Crystal record: Zr3Hf2TiGe2P (Ama2)

This crystal was modelled from Zr3Ti3Ge2P (P-62m; itself a constructed crystal) by replacing 66.7% of the Ti by Hf in an ordered pattern, then rearranging the Hf and Ti atoms into a pattern of space group Ama2.

Method
We optimised the atoms and lattice with plane-wave r2SCAN in VASP, keeping the symmetry. For comparison we relaxed it with PBEsol (Quantum ESPRESSO).

Computing times, on virtual CPUs of a shared Intel Xeon server
Method | k-points | One run
r2SCAN (VASP) | 5×5×4 | not given
r2SCAN (GPAW) | 5×5×4 | 27 min on 8 CPUs
PBEsol (Quantum ESPRESSO) | 5×5×4 | not given
One run is the wall time to compute the 18-atom cell from scratch, at fixed geometry with those k-points, plus any analysis of its bands, orbitals and charges, which differs between methods.

The formation energy's elemental references include orthorhombic P. The density of states is a broadened average over interpolated bands, and can be 20% or more from the value at the Fermi level itself. The k-mesh alone can make changes of about 3% in the density of states, so its trend here is hardly resolved.

Structure
The crystal is orthorhombic (Ama2). Its primitive cell in fractional coordinates:
a, b, c = 7.174, 7.19, 7.507 Å; α, β, γ = 90°, 90°, 120.07°
P 0.0138 0.995 0
P 0.0138 0.995 0.5
Hf 0.0128 0.247 0.25
Hf 0.0149 0.2481 0.75
Hf 0.264 0.9992 0.25
Hf 0.7637 0.749 0.75
Ti 0.2568 0.9998 0.75
Ti 0.7709 0.7568 0.25
Ge 0.6832 0.3413 0.25
Ge 0.6733 0.3273 0.75
Ge 0.3544 0.6678 0.25
Ge 0.3445 0.6719 0.75
Zr 0.0138 0.6007 0
Zr 0.0138 0.6007 0.5
Zr 0.6113 0.9989 0.9992
Zr 0.6113 0.9989 0.5008
Zr 0.4164 0.4014 0.0008
Zr 0.4164 0.4014 0.4992

Properties
Property | Method and value
Formation energy (eV/atom) | r2SCAN gives −0.955, PBEsol gives −0.948
Volume per atom (Å³) | r2SCAN gives 18.62, PBEsol gives 18.17
Density of states within 0.4 eV of E_F (states/eV per atom) | r2SCAN gives 0.40, PBEsol gives 0.46

It has no band gap in r2SCAN, and the states at the Fermi level are mainly Zr d, Hf d and Ti d.

Stability
At 0 K, the machine-learned potential MACE-MPA-0 finds no imaginary vibration at the zone centre. In r2SCAN another ordering, of space group Amm2, lies 4 meV/atom lower.